Relaxed structures from a DFT study of these cases:
- the reaction [C2H3O2]* + Mo(CO)6 → [C2H3O2]Mo(CO)5* + CO at a full inhibitor layer of acetic acid (bound by AcOH + OH* → C2H3O2* + H2O; 5.4 per nm²) on amorphous Al2O3 with 7.2 OH per nm²
- the reaction Mo(CO)6 → Mo(CO)5* + CO at a full inhibitor layer of acetic acid (bound by AcOH + OH* → C2H3O2* + H2O; 5.4 per nm²) on amorphous Al2O3 with 7.2 OH per nm²
- Mo(CO)6 adsorbed on a full inhibitor layer of acetic acid (bound by AcOH + OH* → C2H3O2* + H2O; 5.4 per nm²) on amorphous Al2O3 with 7.2 OH per nm²
- the reaction [C2H3O2]* + Mo(CO)6 → [C2H3O2]Mo(CO)5* + CO at a full inhibitor layer of acetic acid (bound by AcOH + OH* → C2H3O2* + H2O; 5.4 per nm²), less one molecule per cell, on amorphous Al2O3 with 7.2 OH per nm²
- Mo(CO)6 adsorbed on a full inhibitor layer of acetic acid (bound by AcOH + OH* → C2H3O2* + H2O; 5.4 per nm²), less one molecule per cell, on amorphous Al2O3 with 7.2 OH per nm²

They can include metastable forms and reference structures, such as a clean host or a free molecule. Learned potentials proposed many of the starting structures, and made any amorphous part.

A slab (Al36C18H26MoO73), relaxed in r2SCAN+rVV10 with the first 52 atoms held:
154
Lattice="10.3634 0 0 -0.0736 10.699 0 0 0 32.5" pbc="T T F"
H 0.559 4.656 6
H 9.607 0.713 6.199
H 5.632 10.403 6.731
O 0.467 5.129 6.829
O 9.748 10.666 6.761
H 9.216 6.821 7.071
O 5.081 10.394 7.52
H 5.85 3.325 7.611
H 1.074 0.032 7.696
O 8.667 6.339 7.703
O 9.895 2.857 7.856
O 7.309 9.059 7.923
O 7.394 1.112 8.008
O 5.21 2.731 8.013
O 2.407 3.369 8.13
Al 9.449 4.684 8.081
Al 1.776 5.05 8.104
O 2.843 6.349 8.106
Al 8.641 10.293 8.097
O 1.708 0.529 8.281
Al 1.059 2.227 8.485
Al 5.694 1.061 8.626
O 7.882 4.029 8.639
O 9.609 8.793 8.656
Al 8.473 2.212 8.85
Al 5.698 9.097 8.78
Al 8.071 7.672 8.858
O 3.776 9.044 9.201
Al 3.864 3.176 9.336
O 0.419 4.942 9.326
O 9.387 0.712 9.424
Al 3.141 7.388 9.432
O 4.031 1.361 9.509
O 6.329 7.542 9.528
Al 2.936 10.63 9.5
O 5.972 10.427 9.972
Al 6.879 4.149 10.114
O 0.801 2.328 10.245
O 5.134 4.168 10.174
Al 10.305 8.272 10.16
O 1.593 7.613 10.329
O 9.011 7.104 10.36
O 7.605 2.534 10.503
O 2.728 4.054 10.619
Al 0.226 0.58 10.739
O 4.096 6.629 10.674
Al 0.954 4.024 10.781
O 1.936 10.629 10.955
O 7.274 5.504 11.122
Al 5.875 6.843 11.183
O 9.971 9.604 11.252
Al 4.009 4.947 11.604
Al 5.891 10.146 11.623
Al 8.891 5.907 11.669
O 10.038 4.527 11.905
Al 8.07 1.89 12.083
Al 2.002 7.325 12.117
O 6.399 8.498 12.126
O 9.737 1.285 12.234
O 6.902 0.638 12.524
O 2.443 5.671 12.556
O 5.285 5.94 12.626
O 4.455 10.622 12.561
Al 2.575 10.469 12.689
O 0.338 7.501 12.754
O 4.425 3.644 12.899
Al 10.071 9.145 12.931
O 2.897 8.605 13.037
O 7.704 3.244 13.149
O 2.358 1.476 13.344
O 8.592 5.932 13.41
O 0.886 10.256 13.542
Al 0.443 1.27 13.72
Al 6.063 3.552 13.71
Al 9.477 4.315 13.775
Al 5.641 0.474 13.921
Al 6.941 8.613 13.856
O 8.712 8.582 13.932
Al 3.563 2.528 14.061
O 0.162 2.927 14.23
Al 2.135 5.382 14.278
Al 5.101 6.169 14.333
Al 9.685 6.956 14.434
O 5.322 2.078 14.483
O 0.439 5.533 14.599
O 5.494 7.874 14.599
Al 3.67 8.353 14.667
O 3.425 6.499 14.841
O 6.791 10.175 14.759
O 6.107 4.86 14.949
O 2.736 3.836 14.976
O 4.131 10.247 15.037
O 9.535 0.92 15.242
O 0.456 8.064 15.442
O 8.687 4.01 15.483
H 2.104 3.507 15.663
Al 8.13 10.642 15.821
Al 9.746 2.639 15.879
O 8.442 6.675 15.869
O 3.34 1.357 15.987
Al 7.511 5.158 16.032
C 3.854 0.251 16.119
O 2.499 8.6 16.051
C 1.38 8.035 16.284
H 8.232 7.5 16.352
O 0.932 3.001 16.756
O 8.325 9.174 16.84
O 7.31 0.986 17.016
O 5.86 6.517 17.19
H 4.648 9.431 17.375
C 4.159 10.399 17.456
O 8.928 2.402 17.568
H 0.38 6.655 17.577
C 1.209 7.359 17.602
O 7.025 4.732 17.721
H 1.444 0.82 17.841
C 7.873 1.788 17.846
H 4.917 0.418 17.91
H 2.133 6.851 17.873
C 1.196 2.931 18.033
C 6.109 5.617 18.007
C 8.727 9.282 18.101
H 3.282 10.32 18.096
H 1.019 8.121 18.366
H 8.564 7.188 18.544
O 9.358 10.249 18.492
C 1.381 1.574 18.62
O 1.292 3.966 18.701
C 8.31 8.151 18.988
H 6.178 2.181 19.061
H 4.489 4.872 19.119
H 7.222 8.172 19.085
H 0.516 1.339 19.24
C 7.241 1.968 19.18
H 2.262 1.559 19.262
C 5.387 5.471 19.303
H 7.338 1.032 19.735
H 7.722 2.774 19.726
H 5.061 6.442 19.668
H 5.996 4.958 20.043
H 8.771 8.243 19.966
C 9.784 5.165 20.749
O 8.706 5.558 20.735
C 2.22 6.135 20.68
O 2.747 7.157 20.673
Mo 1.285 4.342 20.926
O 1.531 10.073 20.978
C 0.666 9.365 21.127
C 3.08 3.406 21.196
O 4.076 2.867 21.383
C 0.314 2.631 21.474
O 10.104 1.734 21.901
C 1.254 4.797 22.838
O 1.237 5.061 23.959

A slab (Al36C17H26MoO72), relaxed in r2SCAN+rVV10 with the first 52 atoms held:
152
Lattice="10.3634 0 0 -0.0736 10.699 0 0 0 32.5" pbc="T T F"
H 0.559 4.656 6
H 9.607 0.713 6.199
H 5.632 10.403 6.731
O 0.467 5.129 6.829
O 9.748 10.666 6.761
H 9.216 6.821 7.071
O 5.081 10.394 7.52
H 5.85 3.325 7.611
H 1.074 0.032 7.696
O 8.667 6.339 7.703
O 9.895 2.857 7.856
O 7.309 9.059 7.923
O 7.394 1.112 8.008
O 5.21 2.731 8.013
O 2.407 3.369 8.13
Al 9.449 4.684 8.081
Al 1.776 5.05 8.104
O 2.843 6.349 8.106
Al 8.641 10.293 8.097
O 1.708 0.529 8.281
Al 1.059 2.227 8.485
Al 5.694 1.061 8.626
O 7.882 4.029 8.639
O 9.609 8.793 8.656
Al 8.473 2.212 8.85
Al 5.698 9.097 8.78
Al 8.071 7.672 8.858
O 3.776 9.044 9.201
Al 3.864 3.176 9.336
O 0.419 4.942 9.326
O 9.387 0.712 9.424
Al 3.141 7.388 9.432
O 4.031 1.361 9.509
O 6.329 7.542 9.528
Al 2.936 10.63 9.5
O 5.972 10.427 9.972
Al 6.879 4.149 10.114
O 0.801 2.328 10.245
O 5.134 4.168 10.174
Al 10.305 8.272 10.16
O 1.593 7.613 10.329
O 9.011 7.104 10.36
O 7.605 2.534 10.503
O 2.728 4.054 10.619
Al 0.226 0.58 10.739
O 4.096 6.629 10.674
Al 0.954 4.024 10.781
O 1.936 10.629 10.955
O 7.274 5.504 11.122
Al 5.875 6.843 11.183
O 9.971 9.604 11.252
Al 4.009 4.947 11.604
Al 5.891 10.146 11.622
Al 8.892 5.906 11.669
O 10.038 4.526 11.906
Al 8.071 1.891 12.083
Al 2.001 7.326 12.116
O 6.398 8.497 12.125
O 9.738 1.286 12.234
O 6.904 0.637 12.522
O 2.442 5.671 12.555
O 5.285 5.939 12.625
O 4.455 10.624 12.56
Al 2.575 10.471 12.689
O 0.338 7.501 12.754
O 4.422 3.646 12.904
Al 10.07 9.145 12.931
O 2.897 8.606 13.036
O 7.705 3.245 13.15
O 2.357 1.477 13.346
O 8.591 5.933 13.411
O 0.885 10.258 13.542
Al 0.441 1.271 13.723
Al 6.063 3.554 13.711
Al 9.474 4.315 13.778
Al 5.644 0.477 13.917
Al 6.94 8.614 13.855
O 8.711 8.58 13.932
Al 3.563 2.526 14.068
O 0.158 2.926 14.235
Al 2.135 5.38 14.277
Al 5.1 6.169 14.331
Al 9.685 6.954 14.435
O 5.325 2.078 14.482
O 0.439 5.532 14.599
O 5.493 7.875 14.596
Al 3.671 8.354 14.665
O 3.424 6.498 14.839
O 6.79 10.174 14.759
O 2.732 3.836 14.979
O 6.106 4.862 14.95
O 4.129 10.25 15.033
O 9.529 0.919 15.244
O 0.46 8.068 15.438
O 8.683 4.012 15.488
H 2.099 3.506 15.664
Al 8.125 10.641 15.825
Al 9.739 2.638 15.884
O 8.454 6.671 15.875
O 3.348 1.365 15.981
Al 7.507 5.163 16.039
O 2.502 8.602 16.048
C 3.859 0.257 16.113
C 1.388 8.021 16.273
H 8.235 7.498 16.35
O 0.927 2.987 16.763
O 8.317 9.166 16.84
O 7.301 0.985 17.015
O 5.897 6.534 17.168
H 4.7 9.464 17.363
H 0.401 6.605 17.537
C 4.163 10.406 17.45
O 8.915 2.404 17.571
C 1.232 7.306 17.571
O 7.002 4.723 17.724
H 1.501 0.821 17.835
C 7.861 1.788 17.845
H 2.159 6.786 17.813
H 4.872 0.45 17.933
C 1.196 2.92 18.04
C 6.098 5.625 17.99
C 8.759 9.284 18.087
H 3.277 10.268 18.067
H 1.061 8.044 18.36
H 8.65 7.18 18.527
O 9.367 10.271 18.459
C 1.402 1.562 18.622
O 1.28 3.955 18.709
H 6.164 2.198 19.05
H 4.451 4.862 19.047
C 8.413 8.139 18.989
H 0.529 1.295 19.217
C 7.223 1.968 19.177
H 7.333 8.146 19.159
H 2.271 1.562 19.282
C 5.324 5.489 19.256
H 4.961 6.459 19.588
H 7.3 1.027 19.726
H 7.709 2.764 19.733
H 8.93 8.235 19.939
H 5.912 5.003 20.032
C 9.723 5.082 20.747
O 8.636 5.448 20.717
C 2.082 6.191 20.686
O 2.528 7.25 20.682
Mo 1.256 4.342 20.934
C 3.095 3.494 21.198
O 4.115 2.999 21.38
C 0.383 2.577 21.477
O 10.234 1.641 21.895
C 1.204 4.792 22.846
O 1.18 5.051 23.968

A slab (Al36C16H24MoO72), relaxed in r2SCAN+rVV10 with the first 52 atoms held:
149
Lattice="10.3634 0 0 -0.0736 10.699 0 0 0 30" pbc="T T F"
H 0.559 4.656 6
H 9.607 0.713 6.199
H 5.632 10.403 6.731
O 0.467 5.129 6.829
O 9.748 10.666 6.761
H 9.216 6.821 7.071
O 5.081 10.394 7.52
H 5.85 3.325 7.611
H 1.074 0.032 7.696
O 8.667 6.339 7.703
O 9.895 2.857 7.856
O 7.309 9.059 7.923
O 7.394 1.112 8.008
O 5.21 2.731 8.013
O 2.407 3.369 8.13
Al 9.449 4.684 8.081
Al 1.776 5.05 8.104
O 2.843 6.349 8.106
Al 8.641 10.293 8.097
O 1.708 0.529 8.281
Al 1.059 2.227 8.485
Al 5.694 1.061 8.626
O 7.882 4.029 8.639
O 9.609 8.793 8.656
Al 8.473 2.212 8.85
Al 5.698 9.097 8.78
Al 8.071 7.672 8.858
O 3.776 9.044 9.201
Al 3.864 3.176 9.336
O 0.419 4.942 9.326
O 9.387 0.712 9.424
Al 3.141 7.388 9.432
O 4.031 1.361 9.509
O 6.329 7.542 9.528
Al 2.936 10.63 9.5
O 5.972 10.427 9.972
Al 6.879 4.149 10.114
O 0.801 2.328 10.245
O 5.134 4.168 10.174
Al 10.305 8.272 10.16
O 1.593 7.613 10.329
O 9.011 7.104 10.36
O 7.605 2.534 10.503
O 2.728 4.054 10.619
Al 0.226 0.58 10.739
O 4.096 6.629 10.674
Al 0.954 4.024 10.781
O 1.936 10.629 10.955
O 7.274 5.504 11.122
Al 5.875 6.843 11.183
O 9.971 9.604 11.252
Al 4.009 4.947 11.604
Al 5.891 10.165 11.632
Al 8.892 5.908 11.694
O 10.037 4.504 11.93
Al 8.063 1.858 12.095
Al 1.974 7.293 12.101
O 6.373 8.492 12.133
O 9.751 1.271 12.279
O 4.402 10.591 12.492
O 6.836 0.677 12.552
O 2.44 5.658 12.558
O 5.274 5.951 12.623
O 0.296 7.461 12.734
Al 2.562 10.389 12.67
O 4.539 3.627 12.783
Al 10.04 9.116 12.92
O 2.876 8.526 13.028
O 2.336 1.43 13.22
O 7.722 3.194 13.212
O 8.564 5.892 13.445
O 0.888 10.173 13.565
Al 3.512 2.58 13.747
Al 0.469 1.176 13.811
Al 6.069 3.447 13.766
Al 9.481 4.275 13.802
Al 6.912 8.561 13.857
O 8.687 8.559 13.926
Al 5.408 0.377 13.99
O 0.241 2.88 14.336
Al 2.117 5.406 14.29
Al 5.11 6.118 14.319
O 5.104 2.031 14.489
Al 9.665 6.942 14.456
H 1.539 3.326 14.638
O 0.408 5.497 14.58
O 2.527 3.719 14.692
O 5.51 7.794 14.668
Al 3.636 8.309 14.681
O 6.666 10.12 14.702
O 3.448 6.426 14.873
O 4.017 10.126 14.944
O 6.108 4.807 14.983
O 9.411 0.9 15.182
H 3.321 10.602 15.443
O 8.714 3.91 15.52
O 0.431 7.987 15.516
Al 8.007 0.04 15.719
O 1.904 0.986 15.803
O 8.394 6.652 15.862
Al 9.705 2.519 15.973
Al 7.561 5.079 16.034
O 2.498 8.525 16.111
C 1.267 8.363 16.371
O 6.999 1.234 16.674
H 8.561 7.072 16.73
C 1.863 1.788 16.758
O 0.847 2.533 17.001
O 8.248 9.543 16.96
O 1.724 5.504 17.346
H 3.847 1.276 17.407
H 5.698 9.957 17.361
O 8.745 2.231 17.597
H 3.378 2.978 17.631
C 7.56 1.832 17.66
C 3.032 1.943 17.682
O 6.889 5 17.672
H 5.485 8.223 17.697
H 0.409 9.707 17.733
C 0.823 8.695 17.757
C 7.516 8.801 17.752
C 6.056 9.118 17.952
H 0.013 8.042 18.078
O 8.008 7.829 18.31
H 1.667 8.672 18.442
O 8.952 5.107 18.511
C 1.708 5.387 18.48
H 2.718 1.753 18.709
H 5.96 2.742 18.669
C 7.744 5.126 18.679
C 6.758 2.033 18.896
H 5.885 9.301 19.015
H 6.283 1.095 19.187
H 7.375 2.421 19.701
C 7.104 5.317 20.021
H 6.141 4.817 20.083
H 6.947 6.391 20.144
O 10.023 2.832 20.44
C 0.386 3.711 20.453
Mo 1.742 5.271 20.538
C 3.091 6.804 20.54
O 3.854 7.658 20.521
O 4.146 3.191 20.624
C 3.279 3.94 20.561
C 0.179 6.625 20.668
H 7.769 4.975 20.813
O 9.705 7.383 20.809
C 1.757 5.206 22.585
O 1.776 5.179 23.727

A slab (Al36C16H24MoO72), relaxed in r2SCAN+rVV10 with the first 52 atoms held:
149
Lattice="10.3634 0 0 -0.0736 10.699 0 0 0 30" pbc="T T F"
H 0.559 4.656 6
H 9.607 0.713 6.199
H 5.632 10.403 6.731
O 0.467 5.129 6.829
O 9.748 10.666 6.761
H 9.216 6.821 7.071
O 5.081 10.394 7.52
H 5.85 3.325 7.611
H 1.074 0.032 7.696
O 8.667 6.339 7.703
O 9.895 2.857 7.856
O 7.309 9.059 7.923
O 7.394 1.112 8.008
O 5.21 2.731 8.013
O 2.407 3.369 8.13
Al 9.449 4.684 8.081
Al 1.776 5.05 8.104
O 2.843 6.349 8.106
Al 8.641 10.293 8.097
O 1.708 0.529 8.281
Al 1.059 2.227 8.485
Al 5.694 1.061 8.626
O 7.882 4.029 8.639
O 9.609 8.793 8.656
Al 8.473 2.212 8.85
Al 5.698 9.097 8.78
Al 8.071 7.672 8.858
O 3.776 9.044 9.201
Al 3.864 3.176 9.336
O 0.419 4.942 9.326
O 9.387 0.712 9.424
Al 3.141 7.388 9.432
O 4.031 1.361 9.509
O 6.329 7.542 9.528
Al 2.936 10.63 9.5
O 5.972 10.427 9.972
Al 6.879 4.149 10.114
O 0.801 2.328 10.245
O 5.134 4.168 10.174
Al 10.305 8.272 10.16
O 1.593 7.613 10.329
O 9.011 7.104 10.36
O 7.605 2.534 10.503
O 2.728 4.054 10.619
Al 0.226 0.58 10.739
O 4.096 6.629 10.674
Al 0.954 4.024 10.781
O 1.936 10.629 10.955
O 7.274 5.504 11.122
Al 5.875 6.843 11.183
O 9.971 9.604 11.252
Al 4.009 4.947 11.604
Al 5.893 10.171 11.636
Al 8.893 5.904 11.678
O 10.038 4.505 11.927
Al 8.071 1.858 12.103
Al 1.974 7.298 12.101
O 6.375 8.488 12.124
O 9.758 1.267 12.292
O 4.41 10.593 12.508
O 6.84 0.68 12.559
O 2.433 5.658 12.554
O 5.275 5.947 12.619
O 0.296 7.474 12.734
Al 2.565 10.398 12.672
O 4.533 3.633 12.8
Al 10.044 9.134 12.919
O 2.877 8.53 13.027
O 2.343 1.435 13.227
O 7.722 3.201 13.216
O 8.565 5.909 13.42
O 0.895 10.177 13.569
Al 3.516 2.578 13.764
Al 6.069 3.454 13.774
Al 9.47 4.29 13.795
Al 6.907 8.54 13.845
Al 0.477 1.176 13.861
O 8.692 8.585 13.934
Al 5.432 0.373 14.01
Al 2.106 5.4 14.282
Al 5.088 6.114 14.312
O 0.191 2.883 14.353
Al 9.665 6.954 14.424
O 5.116 2.032 14.505
O 0.4 5.509 14.578
H 1.529 3.323 14.672
O 2.508 3.712 14.704
O 5.494 7.787 14.654
Al 3.637 8.312 14.679
O 6.676 10.086 14.699
O 3.43 6.423 14.869
O 6.088 4.816 14.993
O 4.019 10.125 14.955
O 9.353 0.891 15.196
H 3.313 10.591 15.441
O 8.701 4.002 15.511
O 0.446 7.986 15.486
O 1.759 0.975 15.742
Al 7.983 10.58 15.749
O 8.322 6.729 15.807
Al 9.587 2.532 15.955
Al 7.535 5.149 16.036
O 2.504 8.505 16.123
H 8.25 7.495 16.408
C 1.287 8.256 16.375
O 7.022 0.918 16.822
C 1.671 1.659 16.786
O 8.236 9.225 16.896
O 0.696 2.451 17.033
O 1.845 5.304 17.38
O 8.525 2.396 17.514
H 3.439 0.774 17.633
C 7.473 1.743 17.69
O 6.867 5.047 17.684
C 2.758 1.603 17.815
H 3.32 2.54 17.764
C 0.861 8.348 17.802
H 0.068 7.628 18.005
H 0.463 9.352 17.978
C 8.255 9.475 18.207
C 1.827 5.176 18.513
H 1.71 8.193 18.464
O 8.881 5.387 18.588
H 6.597 8.165 18.568
H 5.906 2.707 18.687
C 7.681 5.183 18.712
O 8.827 10.438 18.677
H 2.323 1.53 18.81
C 6.659 1.951 18.917
C 7.54 8.456 19.033
H 8.176 7.571 19.088
H 6.146 1.033 19.192
H 7.283 2.308 19.731
H 6.058 4.622 20.027
H 7.381 8.831 20.041
C 7.015 5.134 20.06
O 9.876 2.825 20.372
C 0.337 3.607 20.432
H 6.838 6.162 20.387
C 3.267 3.575 20.61
Mo 1.837 5.03 20.572
C 3.308 6.445 20.613
O 4.133 7.24 20.607
O 4.076 2.77 20.705
C 0.412 6.508 20.732
H 7.678 4.667 20.786
O 10.01 7.338 20.9
C 1.814 4.922 22.616
O 1.809 4.867 23.757

A slab (Al36C16H24MoO72), relaxed in r2SCAN+rVV10 with the first 52 atoms held:
149
Lattice="10.3634 0 0 -0.0736 10.699 0 0 0 30" pbc="T T F"
H 0.559 4.656 6
H 9.607 0.713 6.199
H 5.632 10.403 6.731
O 0.467 5.129 6.829
O 9.748 10.666 6.761
H 9.216 6.821 7.071
O 5.081 10.394 7.52
H 5.85 3.325 7.611
H 1.074 0.032 7.696
O 8.667 6.339 7.703
O 9.895 2.857 7.856
O 7.309 9.059 7.923
O 7.394 1.112 8.008
O 5.21 2.731 8.013
O 2.407 3.369 8.13
Al 9.449 4.684 8.081
Al 1.776 5.05 8.104
O 2.843 6.349 8.106
Al 8.641 10.293 8.097
O 1.708 0.529 8.281
Al 1.059 2.227 8.485
Al 5.694 1.061 8.626
O 7.882 4.029 8.639
O 9.609 8.793 8.656
Al 8.473 2.212 8.85
Al 5.698 9.097 8.78
Al 8.071 7.672 8.858
O 3.776 9.044 9.201
Al 3.864 3.176 9.336
O 0.419 4.942 9.326
O 9.387 0.712 9.424
Al 3.141 7.388 9.432
O 4.031 1.361 9.509
O 6.329 7.542 9.528
Al 2.936 10.63 9.5
O 5.972 10.427 9.972
Al 6.879 4.149 10.114
O 0.801 2.328 10.245
O 5.134 4.168 10.174
Al 10.305 8.272 10.16
O 1.593 7.613 10.329
O 9.011 7.104 10.36
O 7.605 2.534 10.503
O 2.728 4.054 10.619
Al 0.226 0.58 10.739
O 4.096 6.629 10.674
Al 0.954 4.024 10.781
O 1.936 10.629 10.955
O 7.274 5.504 11.122
Al 5.875 6.843 11.183
O 9.971 9.604 11.252
Al 4.009 4.947 11.604
Al 5.894 10.171 11.636
Al 8.893 5.904 11.678
O 10.038 4.506 11.927
Al 8.072 1.858 12.103
Al 1.974 7.298 12.101
O 6.376 8.488 12.124
O 9.758 1.266 12.292
O 4.411 10.593 12.509
O 6.84 0.68 12.56
O 2.433 5.658 12.554
O 5.274 5.947 12.619
O 0.296 7.474 12.734
Al 2.565 10.397 12.672
O 4.533 3.633 12.8
Al 10.044 9.134 12.919
O 2.877 8.529 13.027
O 2.344 1.435 13.228
O 7.722 3.202 13.215
O 8.565 5.909 13.42
O 0.894 10.177 13.568
Al 3.516 2.578 13.764
Al 6.07 3.454 13.774
Al 9.469 4.29 13.794
Al 6.907 8.54 13.845
Al 0.478 1.175 13.863
O 8.692 8.585 13.935
Al 5.432 0.373 14.01
Al 2.105 5.399 14.282
Al 5.087 6.114 14.311
O 0.188 2.883 14.353
Al 9.665 6.954 14.425
O 5.117 2.033 14.505
O 0.4 5.509 14.579
H 1.53 3.323 14.673
O 2.508 3.711 14.704
O 5.494 7.786 14.654
Al 3.637 8.312 14.679
O 6.676 10.086 14.7
O 3.429 6.423 14.869
O 6.088 4.816 14.992
O 4.019 10.125 14.955
O 9.35 0.892 15.196
H 3.313 10.591 15.441
O 8.698 4.003 15.509
O 0.448 7.985 15.486
O 1.75 0.972 15.738
O 8.322 6.73 15.808
Al 7.981 10.58 15.752
Al 9.584 2.533 15.953
Al 7.534 5.151 16.035
O 2.506 8.504 16.125
H 8.251 7.495 16.41
C 1.289 8.252 16.376
O 7.02 0.916 16.827
C 1.66 1.648 16.788
O 8.238 9.225 16.899
O 0.691 2.447 17.034
O 1.86 5.301 17.378
O 8.52 2.4 17.512
H 3.395 0.718 17.652
C 7.47 1.745 17.69
O 6.862 5.052 17.681
C 2.739 1.569 17.824
H 3.33 2.488 17.766
C 0.865 8.336 17.804
H 0.069 7.617 18.004
H 0.473 9.34 17.989
C 8.271 9.483 18.208
C 1.842 5.175 18.51
H 1.714 8.172 18.464
O 8.871 5.393 18.597
H 6.605 8.195 18.603
H 5.905 2.715 18.689
C 7.67 5.19 18.713
O 8.848 10.449 18.666
H 2.297 1.519 18.818
C 6.657 1.955 18.918
C 7.563 8.47 19.048
H 8.186 7.574 19.081
H 6.14 1.039 19.193
H 7.281 2.311 19.732
H 6.033 4.641 20.017
C 6.995 5.144 20.057
H 7.434 8.842 20.06
O 9.877 2.849 20.392
C 0.343 3.626 20.447
H 6.826 6.172 20.387
C 3.272 3.57 20.6
Mo 1.855 5.038 20.57
C 3.323 6.456 20.59
O 4.147 7.251 20.567
O 4.074 2.759 20.699
C 0.43 6.515 20.736
H 7.649 4.668 20.786
O 10.029 7.345 20.906
C 1.879 4.945 22.615
O 1.901 4.896 23.756

A slab (Al36C10H24O66), relaxed in r2SCAN+rVV10 with the first 52 atoms held:
136
Lattice="10.3634 0 0 -0.0736 10.699 0 0 0 27.5" pbc="T T F"
H 0.559 4.656 6
H 9.607 0.713 6.199
H 5.632 10.403 6.731
O 0.467 5.129 6.829
O 9.748 10.666 6.761
H 9.216 6.821 7.071
O 5.081 10.394 7.52
H 5.85 3.325 7.611
H 1.074 0.032 7.696
O 8.667 6.339 7.703
O 9.895 2.857 7.856
O 7.309 9.059 7.923
O 7.394 1.112 8.008
O 5.21 2.731 8.013
O 2.407 3.369 8.13
Al 9.449 4.684 8.081
Al 1.776 5.05 8.104
O 2.843 6.349 8.106
Al 8.641 10.293 8.097
O 1.708 0.529 8.281
Al 1.059 2.227 8.485
Al 5.694 1.061 8.626
O 7.882 4.029 8.639
O 9.609 8.793 8.656
Al 8.473 2.212 8.85
Al 5.698 9.097 8.78
Al 8.071 7.672 8.858
O 3.776 9.044 9.201
Al 3.864 3.176 9.336
O 0.419 4.942 9.326
O 9.387 0.712 9.424
Al 3.141 7.388 9.432
O 4.031 1.361 9.509
O 6.329 7.542 9.528
Al 2.936 10.63 9.5
O 5.972 10.427 9.972
Al 6.879 4.149 10.114
O 0.801 2.328 10.245
O 5.134 4.168 10.174
Al 10.305 8.272 10.16
O 1.593 7.613 10.329
O 9.011 7.104 10.36
O 7.605 2.534 10.503
O 2.728 4.054 10.619
Al 0.226 0.58 10.739
O 4.096 6.629 10.674
Al 0.954 4.024 10.781
O 1.936 10.629 10.955
O 7.274 5.504 11.122
Al 5.875 6.843 11.183
O 9.971 9.604 11.252
Al 4.009 4.947 11.604
Al 5.889 10.165 11.634
Al 8.894 5.912 11.696
O 10.037 4.505 11.932
Al 8.058 1.856 12.094
Al 1.969 7.295 12.098
O 6.373 8.492 12.135
O 9.746 1.275 12.274
O 2.435 5.659 12.547
O 4.401 10.586 12.501
O 6.835 0.674 12.555
O 5.272 5.951 12.624
O 0.284 7.452 12.719
Al 2.558 10.389 12.672
O 4.539 3.626 12.784
Al 10.04 9.111 12.921
O 2.865 8.525 13.036
O 2.335 1.429 13.221
O 7.721 3.195 13.209
O 8.562 5.887 13.45
O 0.883 10.177 13.557
Al 3.513 2.576 13.748
Al 0.462 1.177 13.8
Al 6.068 3.448 13.768
Al 9.472 4.268 13.799
Al 6.908 8.561 13.861
O 8.684 8.556 13.928
Al 5.404 0.371 14.002
O 0.244 2.881 14.326
Al 2.113 5.4 14.27
Al 5.104 6.118 14.32
O 5.105 2.03 14.491
Al 9.657 6.936 14.459
H 1.534 3.324 14.624
O 0.409 5.494 14.593
O 2.524 3.72 14.68
O 5.5 7.796 14.668
Al 3.625 8.314 14.691
O 6.668 10.119 14.712
O 3.437 6.42 14.872
O 6.108 4.81 14.984
O 4.007 10.126 14.959
O 9.421 0.904 15.18
O 0.474 7.982 15.45
O 8.714 3.905 15.515
H 3.317 10.612 15.46
Al 8.023 0.037 15.72
O 1.951 1.007 15.835
O 8.386 6.66 15.871
Al 9.721 2.525 15.973
Al 7.564 5.073 16.041
O 2.507 8.479 16.154
C 1.299 8.164 16.382
O 7.021 1.238 16.678
H 8.573 7.064 16.739
C 1.897 1.842 16.761
O 0.866 2.572 16.983
O 8.268 9.543 16.968
H 3.474 3.07 17.431
H 5.511 8.282 17.4
H 5.725 10.037 17.379
H 3.853 1.334 17.491
O 8.768 2.233 17.604
C 7.585 1.83 17.665
C 3.076 2.077 17.658
O 6.898 4.978 17.681
C 0.857 8.024 17.797
C 7.511 8.826 17.767
H 0.411 7.036 17.942
C 6.035 9.118 17.868
H 0.057 8.739 17.991
O 8.995 5.15 18.422
O 7.99 7.893 18.393
H 1.686 8.171 18.483
H 2.758 2.083 18.701
H 5.947 2.661 18.689
C 7.8 5.128 18.65
C 6.792 2.007 18.912
H 5.749 9.121 18.92
H 6.39 1.043 19.226
H 7.402 2.444 19.697
C 7.22 5.302 20.022
H 6.252 4.816 20.121
H 7.082 6.376 20.164
H 7.921 4.946 20.774
